Relaxed point defects in Li2Ga2SiTe2S4 (I-42d)

Each is one defect in a periodic cell, named by the atoms that it adds and removes. Nearby atoms may have rearranged, and its site needn't be the most stable one. Unless it was free, the lattice is the bulk crystal's, which may come from another functional.

S in place of one Li atom (Ga16Li15S33Si8Te16, charge -2, atomic moments summing to 0.7 μB), loosely relaxed in r2SCAN:
88
Lattice="0 -12.0077 0 12.0077 0 0 -3.0019 3.0019 14.7176" pbc="T T T"
Si 0.021 -5.878 0.042
S 7.525 -10.862 0.908
S 1.521 -10.808 0.948
S 4.477 -7.185 0.938
S 10.511 -7.166 0.859
S 7.509 -4.836 0.887
S 4.517 -1.209 0.92
S 10.556 -1.213 0.879
S 1.476 -4.701 1.066
Li 5.961 -9.056 1.656
Li 6.014 -3.021 1.701
Li -0.056 -9.033 1.758
Li 0.001 -2.929 1.98
Ga 8.993 -6.05 2.224
Ga 9.06 -0.025 2.229
Ga 2.979 -5.997 2.292
Ga 3.011 -0.023 2.279
Te 7.435 -7.587 3.582
Te 7.52 -1.586 3.62
Te 10.597 -10.591 3.671
Te 4.524 -10.464 3.681
Te 1.455 -7.549 3.679
Te 10.551 -4.64 3.686
Te 4.556 -4.476 3.651
Te 1.456 -1.38 3.791
Ga 9.028 -9.068 4.988
Ga 9.045 -3.103 5.076
Ga 2.987 -2.979 5.068
Ga 2.949 -9.024 5.206
Li 6.035 -6.032 5.509
Li 5.998 -0.055 5.496
Li 0.114 -6.204 5.821
S 10.612 -1.902 6.187
S 7.46 -10.225 6.324
S 10.439 -7.913 6.348
S 1.553 -4.262 6.334
S 4.544 -7.785 6.398
S 7.515 -4.262 6.384
S 4.536 -1.839 6.407
S 1.57 -10.154 6.609
Si 0.023 -3.063 7.242
Si 6.006 -9.009 7.338
Si 6.042 -3.042 7.332
Si -0.178 -9.107 7.524
S -1.205 0.831 7.506
S 1.154 -7.309 8.057
S -1.199 -4.51 8.246
S 7.256 -7.595 8.33
S 4.872 -4.545 8.301
S 1.207 -1.687 8.33
S 7.244 -1.533 8.267
S 4.834 1.477 8.281
Li 8.875 -9.73 8.41
Li 2.826 -9.047 8.718
Li 3.103 -3.012 9.074
Li 9.019 -3.046 9.133
Ga -0.124 -0.038 9.319
S -1.112 -9.294 9.472
Ga 0.113 -5.922 9.519
Ga 6.039 -6.09 9.62
Ga 6.045 -0.022 9.6
Te 4.431 -7.612 10.946
Te 1.511 1.406 10.851
Te 7.471 -4.462 11.047
Te 1.606 -4.383 10.992
Te 4.618 -1.62 11.041
Te -1.513 -1.519 10.97
Te 7.544 1.584 10.955
Te -1.259 -7.278 11.277
Ga 3.028 -0.047 12.322
Ga 2.992 -6.032 12.395
Ga 9.023 0.039 12.392
Ga 9.051 -5.859 12.54
Li 0.144 -9.13 12.85
Li 0.029 -2.958 12.806
Li 6.003 -8.979 12.9
Li 6.051 -3.037 13.118
S 1.823 -7.536 13.744
S 7.851 -7.477 13.748
S 1.829 -1.517 13.704
S -1.766 1.549 13.676
S 4.195 1.476 13.685
S 4.175 -4.555 13.772
S -1.762 -4.337 13.823
S 7.829 -1.421 13.762
Si -2.955 -8.989 14.678
Si 2.983 -3.026 14.684
Si 3.023 2.964 14.675

S in place of one Ga atom (Ga15Li16S33Si8Te16, charge +3), loosely relaxed in r2SCAN:
88
Lattice="0 -12.0077 0 12.0077 0 0 -3.0019 3.0019 14.7176" pbc="T T T"
Si 11.964 -11.979 0.004
Si 5.983 -6.036 0.024
Si 6.066 -0.233 0.036
S 1.528 -10.807 0.908
S 7.362 -10.787 0.869
S 4.457 -7.226 0.947
S 10.504 -7.175 0.888
S 7.532 -4.893 0.945
S 1.518 -4.819 0.937
S 10.443 -1.144 0.922
S 4.472 -1.257 0.969
Li 0.046 -8.934 1.673
Li 5.985 -3.104 1.727
Li -0.036 -3.008 1.659
Li 6.051 -8.906 1.897
Ga 8.921 0.057 2.229
Ga 2.965 -6.022 2.325
Ga 9.059 -6.028 2.3
Ga 3.002 0.003 2.282
Te 10.509 -10.446 3.587
Te 1.434 -1.542 3.604
Te 7.41 -1.498 3.616
Te 4.542 -10.486 3.656
Te 4.551 -4.55 3.738
Te 10.601 -4.508 3.719
Te 1.38 -7.489 3.759
Te 7.492 -7.446 3.791
Ga 8.974 -2.981 5.004
Ga 8.959 -9.088 5.12
Ga 2.981 -9.019 5.074
Ga 3.025 -2.948 5.058
Li -0.049 -0.017 5.358
Li 5.983 -0.006 5.547
Li 6.002 -5.992 5.784
Li -0.061 -6.042 5.919
S 1.523 -10.332 6.378
S 7.465 -10.264 6.432
S 4.441 -7.834 6.44
S 7.509 -4.097 6.426
S 10.444 -1.766 6.389
S 4.446 -1.723 6.409
S 1.579 -4.047 6.583
S 10.42 -8.103 6.706
Si 5.987 -9.011 7.341
Si -0.152 -3.045 7.293
Si 5.962 -2.912 7.331
Si 0.144 -9.125 7.4
S 7.231 -7.439 8.139
S -1.245 -4.631 8.183
S 1.241 -7.526 8.272
S 4.836 -4.484 8.254
S 1.051 -1.512 8.349
S 7.138 -1.437 8.318
S 4.788 1.552 8.36
S -1.053 1.318 8.451
Li 8.855 -3.13 8.67
Li 8.96 -8.91 9.032
Li 3.27 -8.675 9.019
Li 2.996 -3.104 9.053
Ga 6.169 -5.894 9.509
Ga -0.023 -6.069 9.603
S 0.094 -0.082 9.58
Ga 5.953 0.031 9.654
Te -1.554 -1.514 10.864
Te -1.532 -7.582 11.026
Te 4.776 -7.467 11.003
Te 1.442 -4.462 11.005
Te 7.597 -4.322 10.981
Te 4.349 -1.484 10.994
Te 7.481 1.61 11.012
Te 1.66 2.051 11.502
Ga 3.177 -5.897 12.186
Ga 8.987 -5.969 12.413
Ga 9.005 0.125 12.423
Ga 3.067 0.054 12.6
Li 5.935 -2.966 12.998
Li 6.054 -9.071 13.129
S 2.016 -8.108 13.15
Li 0.121 -3.154 13.25
Li -0.34 -8.61 13.445
S 7.916 -1.548 13.588
S 7.808 -7.456 13.763
S 4.154 -4.576 13.781
S -1.791 -4.547 13.775
S 1.814 -1.483 13.825
S -1.824 1.494 13.833
S 4.373 1.279 14.021
Si -2.964 -3.009 14.693

S in place of one Ga atom (Ga15Li16S33Si8Te16, charge +1), loosely relaxed in r2SCAN:
88
Lattice="0 -12.0077 0 12.0077 0 0 -3.0019 3.0019 14.7176" pbc="T T T"
Si 11.959 -11.995 0.012
Si 6.036 -11.936 0.044
S 10.502 -7.201 0.839
S 4.486 -7.184 0.852
S 1.485 -4.823 0.932
S 10.448 -1.184 0.921
S 4.483 -1.121 0.912
S 1.486 -10.817 0.953
S 7.521 -10.756 1.008
S 7.509 -4.801 0.993
Li -0.106 -9.054 1.749
Li -0.007 -2.981 1.718
Li 5.92 -3.011 1.667
Li 5.962 -8.986 1.769
Ga 9.028 -6.052 2.22
Ga 2.969 -6.046 2.256
Ga 2.987 0 2.316
Ga 8.986 -0.005 2.312
Te 1.401 -7.574 3.644
Te 4.567 -4.553 3.611
Te 10.536 -4.55 3.629
Te 7.391 -1.542 3.629
Te 4.55 -10.514 3.701
Te 7.53 -7.567 3.684
Te 1.434 -1.547 3.661
Te 10.599 -10.637 3.786
Ga 2.964 -3.124 5.033
Ga 8.929 -3.074 5.008
Ga 9 -9.141 5.119
Ga 2.982 -9.018 5.09
Li 6.027 -6.056 5.537
Li -0.211 -6.135 5.606
Li 5.979 -0.081 5.62
Li 0.198 -0.325 5.921
S 1.452 -4.437 6.176
S 7.445 -10.245 6.441
S 4.473 -7.798 6.373
S 7.441 -4.213 6.407
S 10.421 -2.001 6.387
S 4.393 -1.864 6.378
S 1.531 -10.266 6.455
S 10.438 -8.034 6.661
Si 0.015 -3.236 7.207
Si 5.959 -8.987 7.344
Si 5.918 -3.013 7.328
Si 0.159 -9.015 7.443
S 1.089 -1.725 8.094
S 7.168 -7.456 8.227
S -1.191 -4.733 8.178
S 4.758 -4.499 8.324
S 7.105 -1.485 8.252
S 4.754 1.564 8.344
S 1.313 -7.505 8.352
Li 9.058 -3.02 8.522
S -1.037 1.59 8.653
Li 2.954 -2.941 8.947
Li 9.015 -8.777 9.096
Li 3.061 -8.932 9.327
Ga 0.026 -6.024 9.642
Ga 6.042 -5.944 9.582
Ga 5.974 0.042 9.593
S 0.218 0.426 9.885
Te 7.63 -4.374 10.895
Te -1.272 -1.332 10.902
Te 1.523 -4.413 10.998
Te 4.353 -1.431 10.955
Te 7.547 1.57 10.964
Te -1.469 -7.54 11.105
Te 4.624 -7.472 11.106
Te 1.385 1.913 11.514
Ga 8.984 -5.969 12.415
Ga 3.055 -5.917 12.427
Ga 9.071 0.079 12.396
Ga 2.995 0.075 12.528
Li 6.011 -2.96 12.759
Li 6.093 -9.044 12.992
Li 0.212 -3.195 13.215
Li -0.201 -8.664 13.523
S 7.895 -1.532 13.572
S -1.787 -4.491 13.702
S 4.238 -4.414 13.724
S 7.805 -7.463 13.772
S 1.882 -7.427 13.765
S 1.812 -1.417 13.837
S -1.825 1.508 13.825
S 4.22 1.566 13.801
Si -2.983 -3.004 14.652
Si 3.031 -2.956 14.714

S in place of one Ga atom (Ga15Li16S33Si8Te16, charge +2, atomic moments summing to 0.6 μB), loosely relaxed in r2SCAN:
88
Lattice="0 -12.0077 0 12.0077 0 0 -3.0019 3.0019 14.7176" pbc="T T T"
Si 5.977 -6.062 0.008
Si 11.968 -6.052 0.039
Si 11.945 -0.025 0
S 7.371 -10.809 0.832
S 1.525 -10.844 0.874
S 1.507 -4.853 0.915
S 7.531 -4.916 0.925
S 10.498 -7.252 1.007
S 4.463 -7.242 0.953
S 4.484 -1.274 0.952
S 10.437 -1.166 0.968
Li -0.03 -3.029 1.615
Li 0.11 -8.959 1.709
Li 6.015 -3.103 1.724
Li 6.074 -8.92 1.849
Ga 8.914 0.056 2.229
Ga 2.98 -6.009 2.294
Ga 9.036 -6.033 2.324
Ga 3.008 -0.009 2.26
Te 4.564 -10.488 3.624
Te 10.503 -10.441 3.585
Te 1.443 -1.533 3.61
Te 7.409 -1.496 3.621
Te 1.427 -7.47 3.746
Te 4.538 -4.517 3.716
Te 10.588 -4.486 3.703
Te 7.457 -7.451 3.781
Ga 8.992 -2.958 5.03
Ga 3.042 -8.985 5.054
Ga 8.986 -9.034 5.113
Ga 3.035 -2.923 5.078
Li -0.011 0.039 5.386
Li 6.012 0.02 5.536
Li 5.981 -5.952 5.73
Li -0.008 -5.952 5.834
S 1.563 -10.233 6.354
S 7.529 -10.249 6.441
S 4.511 -7.827 6.422
S 7.526 -4.13 6.384
S 4.504 -1.732 6.413
S 10.461 -1.705 6.361
S 10.479 -7.932 6.558
S 1.565 -3.998 6.593
Si 0.159 -8.983 7.316
Si -0.13 -2.929 7.338
Si 6.018 -2.945 7.326
Si 6.033 -9.012 7.351
S 7.269 -7.473 8.202
S 1.26 -7.417 8.242
S -1.258 -4.492 8.244
S 4.855 -4.506 8.227
S 7.191 -1.48 8.333
S 1.118 -1.347 8.261
S -0.995 1.457 8.333
S 4.826 1.535 8.339
Li 3.147 -8.823 9.045
Li 2.951 -3.136 8.969
Li 8.979 -9.007 9.084
Li 8.972 -2.973 9.135
S 0.142 0.085 9.446
Ga 6.133 -5.939 9.519
Ga -0.041 -5.995 9.587
Ga 5.986 0.004 9.638
Te 4.697 -7.52 10.946
Te 4.348 -1.514 10.947
Te -1.534 -7.55 11.008
Te 1.435 -4.443 11.029
Te 7.54 1.499 11.039
Te 7.496 -4.388 11.055
Te -1.548 -1.755 11.231
Te 1.582 1.99 11.415
Ga 3.131 -5.952 12.186
Ga 8.955 -6.005 12.436
Ga 8.966 -0.077 12.497
Ga 3.045 0.023 12.54
Li 6.033 -9.089 13
Li 5.876 -2.948 13.018
S 1.978 -8.129 13.132
Li -0.021 -3.033 13.263
Li -0.366 -8.724 13.4
S 7.781 -7.523 13.747
S -1.859 -4.575 13.819
S 4.136 -4.614 13.772
S 1.821 -1.503 13.811
S 7.758 -1.532 13.843
S -1.874 1.425 13.845
S 4.359 1.274 13.944
Si 3.058 2.761 14.705

S in place of one Si atom (Ga16Li16S33Si7Te16, charge +2), relaxed in r2SCAN:
88
Lattice="0 -12.0077 0 12.0077 0 0 -3.0019 3.0019 14.7176" pbc="T T T"
Si 0.002 -6.003 0.014
Si 6.006 -6.006 -0.001
S 0.004 -0.001 0
S 1.422 -10.855 0.942
S 7.528 -10.798 0.903
S 4.489 -7.191 0.93
S 10.493 -7.198 0.928
S 1.521 -4.812 0.93
S 7.528 -4.823 0.926
S 4.488 -1.217 0.901
S 10.6 -1.156 0.942
Li 6.044 -8.954 1.661
Li 5.968 -3.062 1.659
Li -0.05 -8.927 1.824
Li 0.052 -3.091 1.831
Ga 3.022 -5.997 2.277
Ga 8.994 -6.01 2.277
Ga 3.085 -0.112 2.344
Ga 8.923 0.103 2.349
Te 4.537 -10.446 3.607
Te 7.471 -1.569 3.605
Te 10.565 -10.5 3.703
Te 1.456 -7.498 3.678
Te 7.449 -7.52 3.674
Te 4.561 -4.487 3.68
Te 10.555 -4.515 3.688
Te 1.442 -1.515 3.705
Ga 2.989 -8.999 5.112
Ga 8.997 -8.984 5.116
Ga 3.011 -3.024 5.125
Ga 9.018 -3.014 5.115
Li 0.005 -6.011 5.63
Li 6.006 -6.006 5.619
Li 6.005 -0.004 5.57
Li 0.002 -0.009 5.682
S 1.509 -10.207 6.418
S 7.508 -10.213 6.404
S 4.497 -7.817 6.408
S 10.498 -7.81 6.432
S 1.502 -4.202 6.433
S 7.513 -4.197 6.413
S 4.507 -1.801 6.41
S 10.493 -1.807 6.426
Si 6 -9.017 7.348
Si 0.002 -9.01 7.359
Si -0.009 -3.006 7.368
Si 6.011 -3 7.357
S 1.203 -7.506 8.291
S 7.198 -7.507 8.282
S -1.202 -4.508 8.316
S 4.816 -4.505 8.299
S 1.188 -1.499 8.304
S 7.209 -1.503 8.306
S -1.195 1.487 8.291
S 4.805 1.489 8.29
Li 9.009 -9.005 9.031
Li 3.007 -9.008 9.082
Li 3.001 -3.006 9.094
Li 9.005 -3.003 9.117
Ga 0.027 -5.998 9.602
Ga 5.998 -6.021 9.596
Ga 0.011 0.012 9.608
Ga 5.987 -0.014 9.599
Te -1.494 -7.568 11.011
Te 4.496 -7.554 11.026
Te 1.498 -4.447 11.039
Te 4.511 -1.561 11.035
Te 1.514 1.547 11.035
Te 7.505 1.561 11.008
Te 7.458 -4.471 11.091
Te -1.45 -1.538 11.093
Ga 3.005 -5.994 12.44
Ga 9.109 -5.927 12.373
Ga 8.905 -0.078 12.376
Ga 3.01 -0.016 12.443
Li 5.925 -9.062 12.875
Li 0.082 -8.955 12.888
Li 0.052 -3.032 13.034
Li 5.958 -2.972 13.038
S 7.852 -7.587 13.779
S 1.814 -7.49 13.786
S -1.79 -4.523 13.81
S 4.19 -4.526 13.788
S 1.819 -1.481 13.791
S 7.795 -1.478 13.816
S 4.2 1.481 13.787
S -1.842 1.582 13.769
Si 3.006 2.999 14.703

Te in place of one Li atom (Ga16Li15S32Si8Te17, charge +1), loosely relaxed in r2SCAN:
88
Lattice="0 -12.0077 0 12.0077 0 0 -3.0019 3.0019 14.7176" pbc="T T T"
Si 6.052 -6.014 0.004
S 1.578 -10.871 0.896
S 4.527 -7.224 0.903
S 10.523 -7.239 0.943
S 1.552 -4.862 0.89
S 4.593 -1.205 0.858
S 7.571 -10.802 0.963
S 7.547 -4.836 0.976
S 10.547 -1.204 0.956
Li 0.323 -8.87 1.401
Li -0.088 -3.162 1.472
Li 5.937 -9.088 1.729
Li 5.949 -3.082 1.709
Ga 3.052 -6.021 2.238
Ga 3.043 -0.125 2.196
Ga 8.994 -0.099 2.222
Ga 9.026 -6.055 2.269
Te 1.552 -1.833 3.32
Te 10.503 -10.336 3.576
Te 1.458 -7.515 3.636
Te 4.519 -10.622 3.7
Te 7.435 -7.544 3.661
Te 4.621 -4.622 3.722
Te 10.571 -4.542 3.653
Te 7.422 -1.52 3.659
Ga 3.044 -8.987 5.009
Ga 3.015 -3.051 5.008
Ga 8.894 -3.147 5.001
Ga 8.941 -8.941 5.19
Li 0.04 -6.011 5.631
Li 6.021 -6.099 5.658
Li 6.013 -0.044 5.692
Te -0.27 0.258 5.703
S 4.48 -7.846 6.404
S 7.435 -4.254 6.397
S 1.477 -4.15 6.417
S 10.282 -1.957 6.445
S 4.442 -1.83 6.377
S 7.519 -10.222 6.464
S 1.448 -10.036 6.495
S 10.471 -7.754 6.462
Si -0.059 -3.005 7.346
Si 5.946 -3.022 7.329
Si 5.984 -9.028 7.376
Si -0.068 -8.862 7.536
S 7.148 -1.498 8.236
S 1.054 -1.351 8.177
S 7.161 -7.479 8.27
S 1.217 -7.363 8.326
S 4.768 -4.503 8.31
S 4.78 1.497 8.322
S -1.208 -4.472 8.367
S -1.183 1.773 8.702
Li 2.95 -2.921 8.955
Li 8.98 -2.947 9.09
Li 3.006 -8.94 9.178
Li 8.909 -8.869 9.263
Ga 5.995 -5.972 9.62
Ga 5.982 -0.028 9.615
Ga 0.019 -5.929 9.712
Ga -0.009 0.055 9.747
Te 4.523 -7.519 11.045
Te 7.521 -4.435 11.023
Te 4.482 -1.582 11.009
Te 7.486 1.515 11.035
Te -1.462 -7.516 11.104
Te 1.535 -4.362 11.068
Te -1.49 -1.576 11.072
Te 1.566 1.56 11.11
Ga 3.032 -5.953 12.448
Ga 8.996 -5.999 12.447
Ga 9.002 -0.018 12.445
Ga 3.084 0.004 12.483
Li 6.049 -8.977 12.912
Li 6.019 -2.986 12.94
Li 0.051 -9.002 13.069
Li 0.03 -2.988 13.096
S -1.812 1.476 13.745
S 1.89 -7.474 13.786
S 7.822 -7.502 13.79
S -1.808 -4.553 13.795
S 4.254 -4.498 13.773
S 1.875 -1.47 13.819
S 7.822 -1.498 13.814
S 4.316 1.511 13.757
Si 3.098 -9.002 14.681
Si -2.992 -3.033 14.714
Si -2.977 2.993 14.695

Te in place of one Li atom (Ga16Li15S32Si8Te17, charge +3), loosely relaxed in r2SCAN:
88
Lattice="0 -12.0077 0 12.0077 0 0 -3.0019 3.0019 14.7176" pbc="T T T"
Si 5.995 -11.992 0.011
Si 6.001 -5.989 0.013
Si 12.001 -0.004 0.019
S 10.514 -7.215 0.909
S 1.496 -4.794 0.894
S 4.468 -1.179 0.948
S 1.496 -10.84 1.004
S 7.53 -10.816 0.957
S 4.488 -7.16 0.968
S 7.516 -4.822 0.972
S 10.498 -1.178 0.998
Li 0.366 -8.764 1.306
Li 11.657 -3.24 1.314
Li 5.981 -9.013 1.572
Li 6.032 -2.964 1.584
Ga 9.018 -6.045 2.229
Ga 2.984 -5.949 2.232
Ga 8.927 -0.09 2.26
Ga 3.08 0.099 2.263
Te 7.508 -7.6 3.625
Te 1.467 -7.502 3.612
Te 10.536 -4.494 3.614
Te 4.493 -4.39 3.628
Te 4.647 -10.51 3.71
Te 10.536 -10.425 3.676
Te 1.468 -1.567 3.688
Te 7.355 -1.476 3.715
Ga 3.156 -8.863 4.973
Ga 8.839 -3.136 4.971
Ga 8.98 -8.925 5.245
Ga 3.017 -3.073 5.256
Li -0.005 -6.002 5.452
Li 6.002 -6.003 5.52
Te -0.009 0.007 5.696
Li 5.991 0.01 5.839
S 1.615 -10.017 6.405
S 4.536 -7.751 6.424
S 7.456 -4.246 6.421
S 10.377 -1.982 6.407
S 7.552 -10.178 6.509
S 10.532 -7.72 6.454
S 1.458 -4.277 6.458
S 4.444 -1.821 6.521
Si 6.011 -8.97 7.406
Si 0.021 -8.894 7.404
Si -0.041 -3.107 7.409
Si 5.985 -3.032 7.413
S 1.126 -1.47 8.193
S -1.141 1.475 8.193
S 7.198 -7.473 8.341
S 4.795 -4.528 8.348
S 7.191 -1.5 8.291
S 4.81 1.503 8.283
S 1.235 -7.485 8.381
S -1.249 -4.517 8.392
Li 8.951 -9.038 9.082
Li 3.05 -2.961 9.095
Li 3.062 -8.985 9.218
Li 8.936 -3.015 9.233
Ga 5.998 0.002 9.64
Ga -0.001 -6.001 9.719
Ga 5.992 -6.007 9.68
Ga -0.001 0.006 9.68
Te -1.511 -7.599 11.047
Te -1.502 -1.551 11.05
Te 4.492 -1.541 11.046
Te 1.5 1.566 11.047
Te 7.498 1.562 11.04
Te 4.509 -7.548 11.104
Te 7.477 -4.457 11.098
Te 1.514 -4.415 11.056
Ga 8.99 -6.038 12.44
Ga 9.007 0.027 12.44
Ga 3.004 -5.975 12.475
Ga 2.994 -0.002 12.466
Li 0.002 -9.001 13.037
Li 6.003 -9.008 13.02
Li 0.025 -2.999 13.045
Li 5.969 -2.99 13.016
S 1.808 -7.458 13.829
S 7.817 -7.49 13.827
S -1.804 -4.541 13.781
S 4.191 -4.512 13.824
S 1.806 -1.463 13.817
S 7.81 -1.477 13.775
S -1.821 1.482 13.821
S 4.173 1.488 13.816
Si 9.005 -3.008 14.68

Te in place of one Li atom (Ga16Li15S32Si8Te17, charge -1), relaxed in r2SCAN:
88
Lattice="0 -12.0077 0 12.0077 0 0 -3.0019 3.0019 14.7176" pbc="T T T"
S 10.496 -1.151 0.842
S 7.452 -10.855 0.914
S 1.546 -10.825 0.926
S 10.485 -7.074 0.869
S 7.473 -4.799 0.909
S 4.503 -7.223 0.963
S 1.525 -4.727 0.983
S 4.532 -1.292 0.975
Li -0.038 -8.974 1.405
Li 0.02 -2.915 1.629
Li 6.012 -9.019 1.801
Li 6.037 -3.018 1.862
Ga 8.959 -5.967 2.242
Ga 3.001 -0.083 2.234
Ga 9.05 0.063 2.212
Ga 3.014 -5.997 2.25
Te 10.594 -10.332 3.436
Te 1.438 -7.594 3.524
Te 10.52 -4.399 3.573
Te 1.414 -1.54 3.594
Te 4.509 -10.567 3.705
Te 7.467 -7.484 3.696
Te 4.549 -4.542 3.716
Te 7.516 -1.401 3.722
Ga 2.924 -3.024 5.043
Ga 2.954 -9.017 5.052
Ga 9.094 -8.993 5.053
Ga 8.961 -3.023 5.086
Li -0.034 -6.034 5.256
Li 5.996 -6.037 5.652
Li 5.999 0.014 5.72
S 1.43 -4.372 6.213
S 10.539 -7.67 6.31
S 7.58 -10.165 6.415
S 4.484 -7.838 6.353
S 7.448 -4.2 6.383
S 4.435 -1.828 6.365
Te -0.336 0.014 6.469
S 1.473 -9.962 6.64
S 10.389 -2.146 6.771
Si 6.012 -9.002 7.308
Si 5.935 -2.996 7.325
Si -0.011 -8.658 7.526
Si 0.09 -3.351 7.505
S 7.138 -7.425 8.228
S 7.151 -1.493 8.243
S 4.823 1.493 8.245
S 1.322 -7.219 8.345
S 4.785 -4.534 8.279
S -1.238 -4.744 8.399
S 1.276 -2.119 8.681
S -1.044 -9.756 8.953
Li 2.953 -9.006 9.036
Li 9.035 -3.016 9.03
Li 8.828 -8.846 9.147
Ga 0.001 -0.045 9.148
Li 3.16 -3.252 9.493
Ga 5.997 0.002 9.608
Ga 5.984 -5.983 9.658
Ga 0.023 -6.032 9.793
Te -1.521 -1.423 10.84
Te 1.559 1.345 10.841
Te 4.496 -7.571 11.043
Te 7.483 -4.389 11.038
Te 7.436 1.618 11.022
Te 4.653 -1.604 11.123
Te -1.585 -7.505 11.156
Te 1.479 -4.503 11.259
Ga 9.029 0.074 12.329
Ga 3.03 -0.063 12.39
Ga 2.986 -6.1 12.545
Ga 9.028 -5.866 12.492
Li 0.052 -9.147 12.697
Li -0.081 -2.836 12.837
Li 6.002 -8.965 13.064
Li 6.086 -3.054 13.17
S 1.758 -7.642 13.745
S 1.812 -1.541 13.728
S 7.859 -1.388 13.726
S -1.798 1.543 13.695
S 4.201 1.453 13.73
S 7.833 -7.395 13.818
S 4.199 -4.57 13.837
S -1.787 -4.38 13.801
Si -2.972 -8.957 14.668
Si 2.981 -3.036 14.705
Si -2.98 -2.868 14.71
Si 2.983 2.906 14.697

Te in place of one Li atom (Ga16Li15S32Si8Te17, charge -3), loosely relaxed in r2SCAN:
88
Lattice="0 -12.0077 0 12.0077 0 0 -3.0019 3.0019 14.7176" pbc="T T T"
Si 6.003 -5.996 0.095
Si 6.11 -0.038 0.092
S 1.74 -10.923 0.663
Li 0.09 -8.952 0.792
S 10.455 -7.054 0.798
S 10.632 -1.218 0.827
S 7.594 -10.827 0.995
S 4.508 -7.197 1.024
S 1.504 -4.728 0.993
S 7.47 -4.769 1.052
S 4.64 -1.245 1.072
Li 6.022 -9.055 1.77
Li 0.011 -2.97 1.937
Li 6.134 -2.934 2.047
Ga 9.315 0.13 2.227
Ga 3.005 -5.978 2.326
Ga 8.975 -6.024 2.313
Ga 3.024 -0.026 2.282
Te 11.012 -10.11 2.901
Te 1.415 -7.545 3.58
Te 4.504 -10.474 3.694
Te 7.54 -7.658 3.695
Te 7.758 -1.364 3.731
Te 10.588 -4.615 3.754
Te 4.573 -4.521 3.774
Te 1.402 -1.395 3.756
Ga 9.502 -9.037 4.737
Ga 2.89 -9.007 5.15
Ga 2.972 -2.95 5.068
Ga 9.086 -3.071 5.159
Li 6.032 -0.027 5.582
Li 6.185 -6.281 5.882
Li 0.478 -6.282 5.952
Te 9.906 0.934 6.184
S 6.886 -9.983 6.319
S 10.6 -7.697 6.265
S 1.507 -10.292 6.438
S 4.49 -1.755 6.358
S 4.171 -7.654 6.516
S 1.636 -4.228 6.474
S 7.458 -4.16 6.455
S 10.568 -2.047 6.566
Si -0.293 -9.319 7.157
Si 5.946 -2.938 7.368
Si 5.584 -8.937 7.463
Si 0.096 -3.151 7.472
S 1.128 -7.521 8.111
Li 8.653 -9.704 8.187
S 6.972 -7.47 8.282
S 7.113 -1.386 8.264
S 4.766 -4.39 8.392
S 1.247 -1.573 8.4
S -1.071 -4.593 8.491
Li 9.061 -2.956 8.733
S 4.533 1.634 8.666
Li 2.372 -9.396 8.818
S -0.886 -10.066 9.104
Li 2.994 -2.996 9.376
Ga 0.134 -6.207 9.619
Ga 5.951 -5.966 9.677
Ga 0.069 -0.073 9.721
Ga 5.906 0.064 9.656
Te 7.559 1.613 10.889
Te -1.508 -7.583 11.045
Te 7.526 -4.378 10.988
Te -1.566 -1.636 10.955
Te 4.45 -7.531 11.072
Te 1.498 -4.556 11.143
Te 4.61 -1.579 11.179
Te 1.526 1.442 11.254
Ga 9.1 -5.917 12.322
Ga 9.014 0.024 12.302
Ga 3.062 -6.003 12.575
Ga 3.11 -0.022 12.586
Li 6.054 -8.971 12.888
Li 0.021 -2.971 12.888
Li -0.023 -8.864 13.067
Li 6.151 -3.116 13.133
S -1.731 1.445 13.593
S 7.932 -7.496 13.667
S 7.827 -1.385 13.705
S -1.81 -4.399 13.772
S 1.83 -1.535 13.806
S 1.896 -7.538 13.879
S 4.226 -4.492 13.898
S 4.33 1.486 13.861
Si -2.884 2.95 14.568
Si 9.006 -2.853 14.695
